Relaxed structures from a DFT study of these cases:
- a 2-atom Cu cluster on α-cristobalite SiO2(101) with 4.9 single silanols per nm²
- a single Cu adatom on α-cristobalite SiO2(101) with 4.9 single silanols per nm²
- a 3-atom Cu cluster on α-cristobalite SiO2(101) with 4.9 single silanols per nm²
- a 4-atom Cu cluster on α-cristobalite SiO2(101) with 4.9 single silanols per nm²
- a 5-atom Cu cluster on α-cristobalite SiO2(101) with 4.9 single silanols per nm²
- a 6-atom Cu cluster on α-cristobalite SiO2(101) with 4.9 single silanols per nm²

They can include metastable forms and reference structures, such as a clean host or a free molecule. Learned potentials proposed many of the starting structures, and made any amorphous part.

A slab (Cu4H16O64Si32), relaxed in r2SCAN+rVV10 with the first 40 atoms held:
116
Lattice="12.8567 0 0 -2.0524 12.6918 0 0 0 26.8" pbc="T T F"
H 7.08 2.814 2
H 3.353 5.987 2
H -0.375 9.16 2
H 8.755 12.333 2
H 1.73 0.184 2.474
H 10.859 3.357 2.474
H 7.132 6.53 2.474
H 3.405 9.703 2.474
O 5.86 1.102 3.332
O 2.133 4.275 3.332
O 11.262 7.448 3.332
O 7.535 10.621 3.332
Si 6.589 2.542 3.355
Si 2.862 5.715 3.355
Si -0.866 8.888 3.355
Si 8.264 12.061 3.355
Si 2.254 0.294 3.843
O 9.267 0.518 3.774
Si 11.383 3.467 3.843
O 5.539 3.691 3.774
Si 7.656 6.64 3.843
O 1.812 6.864 3.774
Si 3.929 9.813 3.843
O 10.941 10.037 3.774
O 0 2.816 3.898
O 9.129 5.989 3.898
O 5.402 9.162 3.898
O 1.675 12.335 3.898
Si 5.232 0.017 4.345
O 2.383 1.84 4.29
Si 1.505 3.19 4.345
O 11.512 5.013 4.29
Si 10.634 6.363 4.345
O 7.785 8.186 4.29
Si 6.907 9.536 4.345
O 4.058 11.359 4.29
O 7.806 2.578 4.414
O 4.078 5.75 4.414
O 0.351 8.923 4.414
O 9.48 12.096 4.414
Si 5.381 4.896 4.849
Si 10.782 11.241 4.841
Si 9.104 1.715 4.851
O 10.403 2.677 4.865
O 6.684 5.85 4.862
Si 1.645 8.062 4.85
O 2.952 9.014 4.864
O -0.774 12.196 4.864
O 5.228 0.653 5.831
O 1.544 3.829 5.825
O 10.625 7.001 5.833
O 6.967 10.16 5.833
O 8.918 1.098 6.332
O 1.395 7.471 6.33
O 10.604 10.65 6.331
O 5.222 4.332 6.35
O 0.076 2.163 7.215
O 5.5 8.497 7.219
Si 4.637 0.405 7.315
Si 0.89 3.561 7.271
O 9.289 5.335 7.349
Si 10.044 6.766 7.314
Si 6.296 9.899 7.275
O 1.852 11.654 7.325
O -0.126 4.768 7.622
O 5.293 11.112 7.612
O 3.604 1.583 7.708
O 9.018 7.946 7.725
Si 1.974 7.635 7.833
Si -1.692 10.881 7.829
Si 9.444 1.272 7.853
Si 5.707 4.551 7.88
O 3.441 6.974 7.908
O -0.25 10.205 8.039
O 10.924 0.661 8.05
O 7.178 3.907 8.103
O 9.568 2.848 8.195
O 2.125 9.19 8.226
O -1.553 12.444 8.191
Si 12.455 1.085 8.328
O 5.84 6.111 8.276
Si 4.93 7.45 8.324
O 5.851 0.45 8.382
O 2.034 3.537 8.406
Si 8.731 4.204 8.355
O 11.248 6.813 8.387
O 7.451 9.893 8.421
Si 1.289 10.564 8.389
O 8.427 0.506 8.844
Si 3.402 2.761 8.809
O 4.645 3.788 8.809
Si -0.325 5.903 8.758
O 0.979 6.85 8.847
Si 8.837 9.16 8.774
O 10.095 10.16 8.81
Si 5.075 12.231 8.767
O -0.235 1.73 9.813
O 4.954 8.211 9.754
O 8.935 4.726 9.911
O 1.367 11.13 9.9
H 0.615 1.596 10.249
H 9.839 4.893 10.221
O -0.745 5.214 10.175
O 4.734 11.505 10.176
O 3.194 2.154 10.295
O 8.74 8.602 10.33
H 4.974 10.574 10.267
H 2.232 11.353 10.263
H -0.282 4.412 10.439
H 5.384 7.734 10.524
H 9.503 8.819 10.878
H 3.826 2.463 10.967
Cu 7.375 5.07 11.076
Cu 7.33 7.488 11.291
Cu 5.713 3.764 12.088
Cu 5.739 6.103 12.2

A slab (Cu4H16O64Si32), relaxed in r2SCAN+rVV10 with the first 40 atoms held:
116
Lattice="12.8567 0 0 -2.0524 12.6918 0 0 0 26.8" pbc="T T F"
H 7.08 2.814 2
H 3.353 5.987 2
H -0.375 9.16 2
H 8.755 12.333 2
H 1.73 0.184 2.474
H 10.859 3.357 2.474
H 7.132 6.53 2.474
H 3.405 9.703 2.474
O 5.86 1.102 3.332
O 2.133 4.275 3.332
O 11.262 7.448 3.332
O 7.535 10.621 3.332
Si 6.589 2.542 3.355
Si 2.862 5.715 3.355
Si -0.866 8.888 3.355
Si 8.264 12.061 3.355
Si 2.254 0.294 3.843
O 9.267 0.518 3.774
Si 11.383 3.467 3.843
O 5.539 3.691 3.774
Si 7.656 6.64 3.843
O 1.812 6.864 3.774
Si 3.929 9.813 3.843
O 10.941 10.037 3.774
O 0 2.816 3.898
O 9.129 5.989 3.898
O 5.402 9.162 3.898
O 1.675 12.335 3.898
Si 5.232 0.017 4.345
O 2.383 1.84 4.29
Si 1.505 3.19 4.345
O 11.512 5.013 4.29
Si 10.634 6.363 4.345
O 7.785 8.186 4.29
Si 6.907 9.536 4.345
O 4.058 11.359 4.29
O 7.806 2.578 4.414
O 4.078 5.75 4.414
O 0.351 8.923 4.414
O 9.48 12.096 4.414
Si 1.646 8.063 4.844
Si 10.78 11.242 4.835
Si 9.104 1.718 4.855
O 10.408 2.671 4.864
Si 5.38 4.893 4.854
O 6.679 5.852 4.863
O 2.951 9.02 4.866
O -0.771 12.191 4.865
O 5.23 0.639 5.836
O 1.529 3.832 5.824
O 10.666 7.015 5.818
O 6.956 10.13 5.853
O 8.9 1.138 6.348
O 1.42 7.463 6.321
O 10.574 10.646 6.315
O 5.218 4.328 6.36
O 9.291 5.292 7.23
Si 4.674 0.43 7.332
O 0.175 2.153 7.3
Si 0.913 3.59 7.295
Si 10.058 6.715 7.276
O 5.501 8.507 7.31
Si 6.33 9.892 7.321
O 1.887 11.682 7.423
O -0.128 4.767 7.65
O 3.635 1.603 7.708
O 9.012 7.897 7.656
O 5.353 11.122 7.676
Si 1.972 7.616 7.83
Si -1.712 10.866 7.806
Si 9.475 1.314 7.856
Si 5.746 4.532 7.88
O -0.25 10.188 7.935
O 10.945 0.662 7.968
O 3.438 6.951 7.951
O 7.215 3.906 8.088
O 9.599 2.874 8.248
O 2.145 9.184 8.207
O -1.55 12.414 8.197
O 5.853 6.093 8.288
Si 1.267 10.522 8.345
O 5.902 0.49 8.375
Si 12.461 1.064 8.355
O 2.115 3.629 8.376
Si 8.767 4.251 8.364
O 11.225 6.753 8.38
Si 4.929 7.416 8.353
O 7.484 9.829 8.469
Si 3.428 2.786 8.794
Si -0.323 5.892 8.811
O 0.965 6.873 8.833
Si 8.879 9.069 8.752
O 10.093 10.122 8.78
Si 5.124 12.279 8.788
O 8.481 0.534 8.866
O 4.708 3.771 8.857
O 8.957 4.932 9.829
O 4.995 8.118 9.823
O 12.479 1.614 9.87
O 1.25 11.002 9.933
O 3.183 2.08 10.237
H 9.839 4.87 10.222
O -0.609 5.162 10.217
O 4.719 11.615 10.216
H 0.45 1.9 10.266
O 8.971 8.427 10.276
H 2.077 11.315 10.325
H 8.567 7.56 10.416
H 4.503 7.704 10.538
H 5.183 10.816 10.483
Cu 0.037 9.75 10.939
H 3.343 2.6 11.027
H -0.12 5.503 11.019
Cu 10.904 8.645 11.018
Cu -0.037 7.683 11.931
Cu 1.326 6.021 12.609

A slab (Cu4H16O64Si32), relaxed in PBEsol with the first 40 atoms held:
116
Lattice="12.8567 0 0 -2.0524 12.6918 0 0 0 26.8" pbc="T T F"
H 7.08 2.814 2
H 3.353 5.987 2
H -0.375 9.16 2
H 8.755 12.333 2
H 1.73 0.184 2.474
H 10.859 3.357 2.474
H 7.132 6.53 2.474
H 3.405 9.703 2.474
O 5.86 1.102 3.332
O 2.133 4.275 3.332
O 11.262 7.448 3.332
O 7.535 10.621 3.332
Si 6.589 2.542 3.355
Si 2.862 5.715 3.355
Si -0.866 8.888 3.355
Si 8.264 12.061 3.355
Si 2.254 0.294 3.843
O 9.267 0.518 3.774
Si 11.383 3.467 3.843
O 5.539 3.691 3.774
Si 7.656 6.64 3.843
O 1.812 6.864 3.774
Si 3.929 9.813 3.843
O 10.941 10.037 3.774
O 0 2.816 3.898
O 9.129 5.989 3.898
O 5.402 9.162 3.898
O 1.675 12.335 3.898
Si 5.232 0.017 4.345
O 2.383 1.84 4.29
Si 1.505 3.19 4.345
O 11.512 5.013 4.29
Si 10.634 6.363 4.345
O 7.785 8.186 4.29
Si 6.907 9.536 4.345
O 4.058 11.359 4.29
O 7.806 2.578 4.414
O 4.078 5.75 4.414
O 0.351 8.923 4.414
O 9.48 12.096 4.414
Si 9.106 1.713 4.865
O 10.408 2.679 4.882
Si 5.384 4.896 4.862
O 6.691 5.851 4.879
Si 1.647 8.059 4.865
O 2.958 9.014 4.881
Si 10.787 11.241 4.856
O -0.768 12.2 4.88
O 5.216 0.648 5.845
O 1.551 3.828 5.833
O 10.614 6.997 5.844
O 6.976 10.151 5.844
O 8.919 1.103 6.36
O 5.224 4.346 6.377
O 1.392 7.468 6.354
O 10.619 10.67 6.365
O 0.048 2.167 7.221
O 5.466 8.506 7.239
Si 4.626 0.407 7.339
Si 0.878 3.562 7.278
Si 10.034 6.777 7.336
Si 6.283 9.902 7.285
O 9.273 5.343 7.396
O 1.83 11.655 7.36
O -0.146 4.779 7.608
O 5.281 11.134 7.588
O 3.595 1.596 7.738
O 9.006 7.967 7.742
Si 9.425 1.277 7.898
Si 5.694 4.579 7.918
Si 1.954 7.63 7.875
Si -1.701 10.911 7.88
O 3.426 6.967 7.973
O 10.909 0.669 8.124
O -0.265 10.225 8.14
O 7.16 3.916 8.169
O 9.551 2.856 8.253
O 5.843 6.14 8.326
O 2.109 9.188 8.274
O -1.555 12.476 8.261
O 5.841 0.463 8.413
Si 12.443 1.12 8.38
O 2.008 3.543 8.436
Si 8.716 4.221 8.423
O 11.243 6.843 8.411
Si 4.915 7.476 8.381
O 7.423 9.905 8.455
Si 1.289 10.577 8.459
Si 3.388 2.775 8.846
O 4.621 3.823 8.85
Si -0.351 5.889 8.775
Si 8.818 9.175 8.805
Si 5.057 12.215 8.785
O 8.412 0.497 8.893
O 0.961 6.834 8.896
O 10.068 10.195 8.855
O 4.952 8.256 9.809
O -0.23 1.814 9.852
O 8.949 4.738 9.986
O 1.434 11.138 9.973
O -0.817 5.149 10.166
H 4.912 10.481 10.204
O 4.693 11.436 10.171
H 0.648 1.705 10.264
O 3.176 2.188 10.347
H -0.442 4.262 10.327
H 9.878 4.925 10.258
H 2.34 11.32 10.29
O 8.73 8.618 10.373
H 5.424 7.772 10.581
H 9.495 8.876 10.918
H 3.821 2.531 11.013
Cu 7.405 5.088 11.144
Cu 7.33 7.519 11.326
Cu 5.707 3.805 12.147
Cu 5.732 6.142 12.207

A slab (Cu4H16O64Si32), relaxed in rev-vdW-DF2 with the first 40 atoms held:
116
Lattice="12.8567 0 0 -2.0524 12.6918 0 0 0 26.8" pbc="T T F"
H 7.08 2.814 2
H 3.353 5.987 2
H -0.375 9.16 2
H 8.755 12.333 2
H 1.73 0.184 2.474
H 10.859 3.357 2.474
H 7.132 6.53 2.474
H 3.405 9.703 2.474
O 5.86 1.102 3.332
O 2.133 4.275 3.332
O 11.262 7.448 3.332
O 7.535 10.621 3.332
Si 6.589 2.542 3.355
Si 2.862 5.715 3.355
Si -0.866 8.888 3.355
Si 8.264 12.061 3.355
Si 2.254 0.294 3.843
O 9.267 0.518 3.774
Si 11.383 3.467 3.843
O 5.539 3.691 3.774
Si 7.656 6.64 3.843
O 1.812 6.864 3.774
Si 3.929 9.813 3.843
O 10.941 10.037 3.774
O 0 2.816 3.898
O 9.129 5.989 3.898
O 5.402 9.162 3.898
O 1.675 12.335 3.898
Si 5.232 0.017 4.345
O 2.383 1.84 4.29
Si 1.505 3.19 4.345
O 11.512 5.013 4.29
Si 10.634 6.363 4.345
O 7.785 8.186 4.29
Si 6.907 9.536 4.345
O 4.058 11.359 4.29
O 7.806 2.578 4.414
O 4.078 5.75 4.414
O 0.351 8.923 4.414
O 9.48 12.096 4.414
Si 9.105 1.711 4.871
O 10.41 2.678 4.892
Si 5.381 4.892 4.868
O 6.692 5.85 4.89
Si 1.646 8.058 4.87
O 2.96 9.014 4.891
Si 10.784 11.237 4.86
O -0.766 12.197 4.891
O 5.227 0.66 5.843
O 1.547 3.837 5.835
O 10.622 7.009 5.844
O 6.971 10.164 5.846
O 8.908 1.086 6.361
O 5.208 4.316 6.376
O 1.385 7.456 6.357
O 10.595 10.64 6.358
O 0.077 2.15 7.234
O 5.496 8.485 7.241
Si 4.631 0.408 7.335
Si 0.884 3.564 7.286
Si 10.035 6.77 7.333
Si 6.29 9.9 7.294
O 9.29 5.321 7.369
O 1.857 11.64 7.351
O -0.155 4.768 7.631
O 5.269 11.115 7.623
O 3.578 1.584 7.728
O 8.987 7.944 7.745
Si 9.452 1.253 7.89
Si 5.713 4.532 7.911
O 3.448 6.927 7.934
Si 1.979 7.61 7.868
Si -1.684 10.864 7.864
O 10.934 0.618 8.08
O 7.186 3.862 8.129
O -0.241 10.162 8.066
O 9.604 2.835 8.243
O -1.516 12.433 8.237
O 5.874 6.097 8.321
O 2.159 9.171 8.269
O 5.846 0.476 8.416
Si 12.468 1.071 8.367
O 2.025 3.564 8.441
Si 8.741 4.19 8.396
O 11.24 6.838 8.421
Si 4.937 7.432 8.361
Si 1.3 10.545 8.43
O 7.437 9.909 8.465
Si 3.388 2.76 8.849
Si -0.344 5.895 8.792
Si 8.824 9.155 8.818
Si 5.061 12.226 8.803
O 8.433 0.491 8.899
O 4.651 3.779 8.866
O 0.981 6.829 8.901
O 10.098 10.153 8.861
O 4.946 8.2 9.8
O -0.231 1.733 9.86
O 8.939 4.724 9.962
O 1.369 11.114 9.952
O -0.792 5.184 10.207
O 4.693 11.482 10.21
H 0.625 1.589 10.305
O 3.156 2.142 10.341
H 9.859 4.887 10.265
H 4.94 10.54 10.292
H 2.247 11.32 10.322
H -0.355 4.347 10.443
O 8.731 8.584 10.383
H 5.384 7.727 10.577
H 9.506 8.811 10.927
H 3.802 2.429 11.025
Cu 7.395 4.999 11.208
Cu 7.322 7.469 11.438
Cu 5.733 3.669 12.274
Cu 5.741 6.053 12.36

A slab (Cu4H16O64Si32), relaxed in PBEsol with the first 40 atoms held:
116
Lattice="12.8567 0 0 -2.0524 12.6918 0 0 0 26.8" pbc="T T F"
H 7.08 2.814 2
H 3.353 5.987 2
H -0.375 9.16 2
H 8.755 12.333 2
H 1.73 0.184 2.474
H 10.859 3.357 2.474
H 7.132 6.53 2.474
H 3.405 9.703 2.474
O 5.86 1.102 3.332
O 2.133 4.275 3.332
O 11.262 7.448 3.332
O 7.535 10.621 3.332
Si 6.589 2.542 3.355
Si 2.862 5.715 3.355
Si -0.866 8.888 3.355
Si 8.264 12.061 3.355
Si 2.254 0.294 3.843
O 9.267 0.518 3.774
Si 11.383 3.467 3.843
O 5.539 3.691 3.774
Si 7.656 6.64 3.843
O 1.812 6.864 3.774
Si 3.929 9.813 3.843
O 10.941 10.037 3.774
O 0 2.816 3.898
O 9.129 5.989 3.898
O 5.402 9.162 3.898
O 1.675 12.335 3.898
Si 5.232 0.017 4.345
O 2.383 1.84 4.29
Si 1.505 3.19 4.345
O 11.512 5.013 4.29
Si 10.634 6.363 4.345
O 7.785 8.186 4.29
Si 6.907 9.536 4.345
O 4.058 11.359 4.29
O 7.806 2.578 4.414
O 4.078 5.75 4.414
O 0.351 8.923 4.414
O 9.48 12.096 4.414
Si 10.783 11.241 4.847
Si 9.107 1.717 4.87
O 10.415 2.673 4.88
Si 5.384 4.893 4.87
O 6.686 5.855 4.879
Si 1.647 8.061 4.858
O 2.957 9.02 4.883
O -0.764 12.193 4.883
O 1.517 3.834 5.834
O 10.668 7.025 5.82
O 5.221 0.621 5.854
O 6.965 10.125 5.864
O 1.412 7.462 6.344
O 10.572 10.645 6.334
O 8.908 1.15 6.38
O 5.239 4.346 6.395
O 9.306 5.29 7.248
O 0.167 2.158 7.335
Si 0.909 3.598 7.32
Si 10.065 6.725 7.286
O 5.478 8.515 7.322
Si 6.329 9.894 7.334
Si 4.674 0.429 7.365
O 1.873 11.685 7.497
O 3.636 1.616 7.73
O -0.135 4.776 7.691
O 9 7.903 7.661
O 5.356 11.139 7.673
Si -1.719 10.871 7.835
Si 9.475 1.324 7.902
Si 5.754 4.558 7.929
Si 1.963 7.613 7.862
O 10.946 0.664 8.037
O 3.432 6.936 7.984
O -0.262 10.17 7.981
O 7.228 3.94 8.175
O 2.153 9.183 8.247
O -1.534 12.421 8.227
O 9.606 2.885 8.312
O 5.909 0.51 8.407
Si 12.47 1.071 8.412
O 2.123 3.654 8.397
Si 8.792 4.28 8.425
O 5.856 6.12 8.36
O 11.238 6.802 8.388
Si 4.915 7.44 8.394
Si 1.254 10.512 8.412
O 7.467 9.824 8.506
Si 3.431 2.798 8.825
Si 8.873 9.063 8.778
O 10.071 10.144 8.817
Si 5.123 12.273 8.817
O 8.478 0.54 8.919
O 4.716 3.784 8.908
Si -0.338 5.905 8.857
O 0.971 6.873 8.895
O 12.527 1.61 9.937
O 9.035 4.991 9.878
O 4.968 8.179 9.856
O 1.236 10.96 10.021
H 9.957 4.946 10.219
O 4.71 11.57 10.233
H 0.536 1.844 10.313
O 3.161 2.1 10.277
O -0.691 5.187 10.26
O 8.965 8.396 10.304
H 8.685 7.462 10.378
H 5.098 10.692 10.4
H 2.087 11.243 10.414
H 4.538 7.722 10.597
Cu 0.02 9.721 10.998
H 3.403 2.613 11.064
H -0.274 5.572 11.119
Cu 10.841 8.695 11.052
Cu -0.193 7.682 12.055
Cu 0.819 5.858 12.888

A slab (Cu4H16O64Si32), relaxed in rev-vdW-DF2 with the first 40 atoms held:
116
Lattice="12.8567 0 0 -2.0524 12.6918 0 0 0 26.8" pbc="T T F"
H 7.08 2.814 2
H 3.353 5.987 2
H -0.375 9.16 2
H 8.755 12.333 2
H 1.73 0.184 2.474
H 10.859 3.357 2.474
H 7.132 6.53 2.474
H 3.405 9.703 2.474
O 5.86 1.102 3.332
O 2.133 4.275 3.332
O 11.262 7.448 3.332
O 7.535 10.621 3.332
Si 6.589 2.542 3.355
Si 2.862 5.715 3.355
Si -0.866 8.888 3.355
Si 8.264 12.061 3.355
Si 2.254 0.294 3.843
O 9.267 0.518 3.774
Si 11.383 3.467 3.843
O 5.539 3.691 3.774
Si 7.656 6.64 3.843
O 1.812 6.864 3.774
Si 3.929 9.813 3.843
O 10.941 10.037 3.774
O 0 2.816 3.898
O 9.129 5.989 3.898
O 5.402 9.162 3.898
O 1.675 12.335 3.898
Si 5.232 0.017 4.345
O 2.383 1.84 4.29
Si 1.505 3.19 4.345
O 11.512 5.013 4.29
Si 10.634 6.363 4.345
O 7.785 8.186 4.29
Si 6.907 9.536 4.345
O 4.058 11.359 4.29
O 7.806 2.578 4.414
O 4.078 5.75 4.414
O 0.351 8.923 4.414
O 9.48 12.096 4.414
Si 9.105 1.714 4.874
O 10.416 2.672 4.891
Si 5.381 4.889 4.874
O 6.687 5.853 4.89
Si 1.647 8.059 4.864
O 2.959 9.02 4.893
Si 10.782 11.238 4.854
O -0.762 12.192 4.892
O 5.229 0.647 5.847
O 1.529 3.838 5.835
O 10.662 7.024 5.828
O 6.959 10.137 5.864
O 1.41 7.449 6.348
O 10.566 10.631 6.34
O 8.891 1.125 6.375
O 5.211 4.315 6.388
O 0.179 2.136 7.32
Si 0.906 3.589 7.314
O 9.301 5.276 7.256
Si 10.055 6.717 7.296
O 5.504 8.489 7.328
Si 6.325 9.892 7.338
Si 4.667 0.429 7.351
O 1.891 11.663 7.44
O 3.605 1.596 7.729
O -0.156 4.761 7.669
O 8.985 7.891 7.682
O 5.324 11.118 7.689
Si -1.703 10.844 7.838
Si 9.484 1.29 7.891
Si 5.756 4.511 7.916
Si 1.981 7.593 7.863
O 10.956 0.616 7.994
O 3.45 6.906 7.973
O -0.241 10.139 7.965
O 7.228 3.862 8.117
O -1.511 12.398 8.235
O 9.636 2.856 8.295
O 5.888 6.078 8.338
O 2.179 9.165 8.254
O 5.896 0.512 8.408
Si 12.473 1.042 8.393
O 2.109 3.652 8.41
Si 8.783 4.233 8.407
O 11.229 6.784 8.409
Si 4.941 7.398 8.39
Si 1.278 10.502 8.383
O 7.473 9.849 8.508
Si 3.414 2.78 8.834
Si -0.335 5.885 8.848
Si 8.867 9.064 8.796
O 10.096 10.113 8.83
Si 5.108 12.271 8.824
O 8.486 0.514 8.919
O 4.715 3.753 8.909
O 0.976 6.853 8.889
O 12.481 1.597 9.919
O 8.966 4.923 9.882
O 4.993 8.115 9.867
O 1.257 10.995 9.981
H 0.468 1.857 10.325
O 3.147 2.067 10.284
H 9.861 4.86 10.274
O -0.647 5.153 10.261
O 8.942 8.418 10.332
O 4.678 11.592 10.253
H 2.1 11.307 10.368
H 8.562 7.527 10.454
H 5.123 10.765 10.502
H 4.518 7.676 10.593
H 3.319 2.591 11.083
H -0.168 5.495 11.079
Cu 0.026 9.781 11.063
Cu 10.863 8.683 11.173
Cu -0.064 7.704 12.101
Cu 1.275 5.97 12.739

A slab (Cu5H16O64Si32, net moment 1 μB), relaxed in r2SCAN+rVV10 with the first 40 atoms held:
117
Lattice="12.8567 0 0 -2.0524 12.6918 0 0 0 26.8" pbc="T T F"
H 7.08 2.814 2
H 3.353 5.987 2
H -0.375 9.16 2
H 8.755 12.333 2
H 1.73 0.184 2.474
H 10.859 3.357 2.474
H 7.132 6.53 2.474
H 3.405 9.703 2.474
O 5.86 1.102 3.332
O 2.133 4.275 3.332
O 11.262 7.448 3.332
O 7.535 10.621 3.332
Si 6.589 2.542 3.355
Si 2.862 5.715 3.355
Si -0.866 8.888 3.355
Si 8.264 12.061 3.355
Si 2.254 0.294 3.843
O 9.267 0.518 3.774
Si 11.383 3.467 3.843
O 5.539 3.691 3.774
Si 7.656 6.64 3.843
O 1.812 6.864 3.774
Si 3.929 9.813 3.843
O 10.941 10.037 3.774
O 0 2.816 3.898
O 9.129 5.989 3.898
O 5.402 9.162 3.898
O 1.675 12.335 3.898
Si 5.232 0.017 4.345
O 2.383 1.84 4.29
Si 1.505 3.19 4.345
O 11.512 5.013 4.29
Si 10.634 6.363 4.345
O 7.785 8.186 4.29
Si 6.907 9.536 4.345
O 4.058 11.359 4.29
O 7.806 2.578 4.414
O 4.078 5.75 4.414
O 0.351 8.923 4.414
O 9.48 12.096 4.414
Si 5.375 4.894 4.847
Si 1.649 8.068 4.842
Si 9.101 1.718 4.859
O 10.409 2.671 4.867
O 6.684 5.841 4.868
O 2.956 9.016 4.867
Si 10.78 11.238 4.855
O -0.774 12.195 4.864
O 5.281 0.662 5.822
O 1.52 3.817 5.834
O 6.957 10.152 5.835
O 10.669 6.943 5.858
O 5.131 4.328 6.337
O 1.416 7.494 6.331
O 8.886 1.167 6.364
O 10.61 10.666 6.356
O 0.074 2.106 7.217
O 1.841 11.582 7.166
Si 4.637 0.323 7.254
Si 0.872 3.509 7.275
O 9.284 5.257 7.333
Si 10.053 6.681 7.328
O 5.605 8.412 7.255
Si 6.349 9.85 7.299
O 3.556 1.466 7.63
O 5.289 11.022 7.646
O -0.127 4.71 7.687
O 9.041 7.882 7.685
Si 2.012 7.668 7.823
Si 9.381 1.304 7.903
Si 5.664 4.461 7.856
O 3.466 6.993 7.91
Si -1.736 10.851 7.885
O 7.131 3.803 7.969
O 10.86 0.679 8.054
O -0.253 10.242 8.082
O 5.791 5.994 8.345
O 2.142 9.214 8.261
Si 1.299 10.588 8.335
O -1.636 12.416 8.291
O 5.788 0.341 8.385
Si 12.39 1.074 8.355
O 9.485 2.849 8.38
O 2.045 3.472 8.39
Si 8.63 4.222 8.393
Si 4.974 7.394 8.351
O 7.521 9.885 8.408
O 11.227 6.675 8.455
Si 3.376 2.634 8.725
O 8.365 0.473 8.847
O 4.654 3.604 8.786
Si -0.261 5.894 8.776
O 0.994 6.895 8.814
Si 8.844 9.036 8.816
O 10.1 10.056 8.842
Si 5.048 12.161 8.771
O 12.505 1.792 9.812
O 8.685 4.976 9.837
O 5.058 8.178 9.766
O 1.521 11.323 9.776
O 3.104 1.924 10.198
H 2.404 11.22 10.161
O 4.68 11.461 10.192
H 3.442 1.024 10.329
H 0.497 1.756 10.265
O -0.22 5.27 10.309
H 8.551 7.422 10.321
O 8.687 8.375 10.281
H 5.057 10.589 10.362
H 12.063 4.521 10.51
H 8.05 4.717 10.521
H 4.987 7.633 10.587
Cu 1.692 5.22 11.125
Cu 3.321 3.562 11.475
Cu 3.828 5.775 11.839
Cu 5.564 4.209 12.064
Cu 6.006 6.464 12.224

A slab (Cu5H16O64Si32, net moment 1 μB), relaxed in r2SCAN+rVV10 with the first 40 atoms held:
117
Lattice="12.8567 0 0 -2.0524 12.6918 0 0 0 26.8" pbc="T T F"
H 7.08 2.814 2
H 3.353 5.987 2
H -0.375 9.16 2
H 8.755 12.333 2
H 1.73 0.184 2.474
H 10.859 3.357 2.474
H 7.132 6.53 2.474
H 3.405 9.703 2.474
O 5.86 1.102 3.332
O 2.133 4.275 3.332
O 11.262 7.448 3.332
O 7.535 10.621 3.332
Si 6.589 2.542 3.355
Si 2.862 5.715 3.355
Si -0.866 8.888 3.355
Si 8.264 12.061 3.355
Si 2.254 0.294 3.843
O 9.267 0.518 3.774
Si 11.383 3.467 3.843
O 5.539 3.691 3.774
Si 7.656 6.64 3.843
O 1.812 6.864 3.774
Si 3.929 9.813 3.843
O 10.941 10.037 3.774
O 0 2.816 3.898
O 9.129 5.989 3.898
O 5.402 9.162 3.898
O 1.675 12.335 3.898
Si 5.232 0.017 4.345
O 2.383 1.84 4.29
Si 1.505 3.19 4.345
O 11.512 5.013 4.29
Si 10.634 6.363 4.345
O 7.785 8.186 4.29
Si 6.907 9.536 4.345
O 4.058 11.359 4.29
O 7.806 2.578 4.414
O 4.078 5.75 4.414
O 0.351 8.923 4.414
O 9.48 12.096 4.414
Si 9.101 1.716 4.848
Si 5.382 4.894 4.846
O 10.407 2.671 4.869
O 6.682 5.851 4.865
Si 1.647 8.064 4.854
O 2.954 9.015 4.866
Si 10.78 11.238 4.854
O -0.775 12.197 4.865
O 5.244 0.665 5.827
O 1.528 3.809 5.836
O 10.647 7.011 5.824
O 6.949 10.163 5.83
O 8.866 1.124 6.332
O 5.224 4.301 6.336
O 1.423 7.492 6.349
O 10.606 10.666 6.355
O 1.84 11.614 7.233
Si 4.625 0.365 7.284
O 0.082 2.16 7.29
Si 0.89 3.562 7.295
O 9.305 5.317 7.291
Si 10.033 6.77 7.293
O 5.517 8.502 7.271
Si 6.311 9.91 7.287
O -0.114 4.774 7.648
O 5.291 11.118 7.617
O 3.557 1.512 7.694
O 8.988 7.936 7.668
Si 9.413 1.285 7.844
Si 5.729 4.511 7.86
Si 1.98 7.653 7.864
Si -1.742 10.852 7.883
O 10.877 0.621 7.977
O 3.446 6.998 7.979
O 7.208 3.893 8.092
O -0.262 10.242 8.086
O 9.585 2.851 8.224
O 5.835 6.071 8.246
Si 12.386 1.07 8.349
Si 8.758 4.224 8.344
O 2.114 9.207 8.285
O -1.636 12.415 8.295
O 5.801 0.414 8.392
O 2.071 3.56 8.401
O 11.227 6.802 8.38
Si 4.962 7.429 8.352
O 7.474 9.928 8.409
Si 1.285 10.591 8.369
O 8.39 0.537 8.847
Si 3.402 2.723 8.754
O 4.688 3.688 8.772
Si -0.336 5.92 8.773
Si 8.801 9.085 8.812
O 10.084 10.068 8.841
Si 5.059 12.235 8.767
O 0.97 6.87 8.861
O 12.497 1.795 9.803
O 5.126 8.145 9.803
O 1.476 11.293 9.829
O 8.965 4.831 9.871
H 9.874 5.009 10.17
O -0.743 5.245 10.198
H 2.36 11.227 10.213
O 4.711 11.521 10.185
O 3.221 2.134 10.282
O 8.667 8.457 10.292
H 3.41 1.201 10.44
H 5.119 10.667 10.368
H -0.214 4.505 10.515
H 7.864 7.976 10.525
H 12.415 1.25 10.589
H 4.939 7.546 10.564
Cu 7.412 4.992 11.142
Cu 3.038 5.859 11.411
Cu 3.89 3.681 11.549
Cu 5.277 5.544 11.789
Cu 6.123 3.444 12.311
